Relaxed surfaces of Au2S (Pn-3m)

Miller indices refer to the conventional cell with roughly a = 5.0 Å. A slab's termination, or an adsorbate's site, needn't be the most stable one. Unless it was free, the lattice is the bulk crystal's, which may come from another functional.

A (110) slab (32 Au and 16 S atoms), relaxed in r2SCAN with the first 20 atoms held:
48
Lattice="7.4659 0 0 0 10.5584 0 0 0 29.1519" pbc="T T F"
S 0 1.32 12.709
Au 1.866 2.64 12.709
Au 5.599 2.64 12.709
S 3.733 3.959 12.709
S 0 6.599 12.709
Au 1.866 7.919 12.709
Au 5.599 7.919 12.709
S 3.733 9.239 12.709
Au 0 0 14.576
Au 3.733 0 14.576
Au 0 5.279 14.576
Au 3.733 5.279 14.576
S 3.733 1.32 16.442
Au 1.866 2.64 16.442
Au 5.599 2.64 16.442
S 0 3.959 16.442
S 3.733 6.599 16.442
Au 1.866 7.919 16.442
Au 5.599 7.919 16.442
S 0 9.239 16.442
Au 0 0.773 8.622
Au 3.733 9.785 8.622
S 0 4.245 8.726
S 3.733 6.313 8.726
Au 1.794 2.834 8.991
Au 5.672 2.834 8.991
Au 1.939 7.724 8.991
Au 5.527 7.724 8.991
S 3.733 1.551 9.13
S 0 9.007 9.13
Au 3.733 5.211 10.749
Au 0 5.347 10.749
Au 3.733 0.396 11.162
Au 0 10.163 11.162
Au 3.733 4.883 17.99
Au 0 5.675 17.99
Au 3.733 0.068 18.403
Au 0 10.491 18.403
S 3.733 3.728 20.022
S 0 6.83 20.022
Au 1.794 2.445 20.161
Au 5.672 2.445 20.161
Au 1.939 8.114 20.161
Au 5.527 8.114 20.161
S 0 1.034 20.426
S 3.733 9.525 20.426
Au 0 4.506 20.53
Au 3.733 6.052 20.53

A (110) slab (16 Au and 8 S atoms), relaxed in r2SCAN with the first 12 atoms held:
24
Lattice="5.2792 0 0 0 7.4659 0 0 0 27.2854" pbc="T T F"
Au 0 0 10.843
Au 0 3.733 10.843
S 3.959 0 12.709
Au 2.64 1.866 12.709
S 1.32 3.733 12.709
Au 2.64 5.599 12.709
Au 0 0 14.576
Au 0 3.733 14.576
S 1.32 0 16.442
Au 2.64 1.866 16.442
S 3.959 3.733 16.442
Au 2.64 5.599 16.442
Au 4.431 0 8.012
Au 0.848 3.733 8.012
Au 2.64 1.866 8.787
Au 2.64 5.599 8.787
S 1.293 0 8.869
S 3.986 3.733 8.869
Au 0.033 0 18.346
Au 5.246 3.733 18.346
Au 2.64 1.866 19.935
Au 2.64 5.599 19.935
S 3.923 0 20.138
S 1.356 3.733 20.138

A (211) slab (20 Au and 10 S atoms), relaxed in r2SCAN with the first 8 atoms held:
30
Lattice="7.4659 0 0 0 9.1439 0 0 0 24.9962" pbc="T T F"
Au 1.866 3.048 11.42
Au 5.599 3.048 11.42
S 3.733 3.81 12.498
Au 0 6.096 12.498
Au 3.733 6.096 12.498
S 3.733 8.382 12.498
Au 1.866 0 13.576
Au 5.599 0 13.576
S 3.716 5.356 7.927
S 4.22 0.75 8.131
Au 3.98 3.056 8.117
Au 2.011 0.233 8.706
Au 1.407 3.062 8.661
Au 1.848 5.948 9.15
Au 5.457 5.976 9.289
S 7.43 2.226 10.333
S 7.414 6.723 10.277
Au 7.341 9.045 10.29
Au 4.254 0.08 10.38
Au 4.254 2.968 14.616
S 7.43 0.822 14.663
Au 7.341 3.146 14.706
S 7.414 5.469 14.719
Au 5.457 6.215 15.707
Au 1.848 6.244 15.846
Au 2.011 2.815 16.29
Au 1.407 9.13 16.335
S 4.22 2.298 16.865
Au 3.98 9.136 16.879
S 3.716 6.836 17.069

A (221) slab (24 Au and 12 S atoms), relaxed in r2SCAN with the first 14 atoms held:
36
Lattice="7.4659 0 0 3.733 11.1989 0 0 0 24.7784" pbc="T T F"
Au 3.733 9.955 10.629
Au 7.466 9.955 10.629
S 7.466 5.599 11.069
Au 5.599 6.844 11.509
Au 9.332 6.844 11.509
S 3.733 8.088 11.949
Au 3.733 3.733 12.389
Au 7.466 3.733 12.389
S 7.466 10.577 12.829
Au 1.866 0.622 13.269
Au 5.599 0.622 13.269
S 7.466 1.866 13.709
Au 3.733 8.71 14.149
Au 7.466 8.71 14.149
S 3.733 6.859 7.084
Au 5.5 8.211 7.674
Au 9.432 8.211 7.674
Au 3.733 10.278 7.814
S 7.466 9.41 8.312
Au 3.733 5.277 8.768
Au 7.466 7.167 9.305
S 7.466 0.774 9.422
Au 1.887 2.03 9.797
Au 5.579 2.03 9.797
S 3.733 3.367 10.112
S 3.733 4.118 14.633
Au 5.667 5.424 14.897
Au 9.265 5.424 14.897
S 7.466 6.774 15.456
Au 7.466 1.003 15.876
Au 3.733 2.189 15.894
Au 3.733 6.812 16.229
S 3.733 9.143 16.449
Au 5.652 10.406 16.798
Au 9.28 10.406 16.798
S 3.733 0.478 17.413

A (100) slab (12 Au and 6 S atoms), relaxed in r2SCAN:
18
Lattice="5.2792 0 0 0 5.2792 0 0 0 30.0577" pbc="T T F"
S 3.625 4.294 8.366
Au 5.239 2.68 8.816
Au 5.11 0.118 9.789
Au 2.522 2.809 9.789
S 1.433 1.206 11.088
Au 2.83 5.089 12.25
Au 0.171 2.469 12.517
S 4.075 3.844 13.713
Au 2.708 2.572 15.029
Au 0.068 5.211 15.029
S 1.436 1.204 16.344
Au 2.811 5.108 17.541
Au 0.19 2.45 17.808
S 4.073 3.846 18.97
Au 5.161 0.169 20.268
Au 2.471 2.758 20.268
Au 2.599 0.041 21.241
S 0.986 1.654 21.692
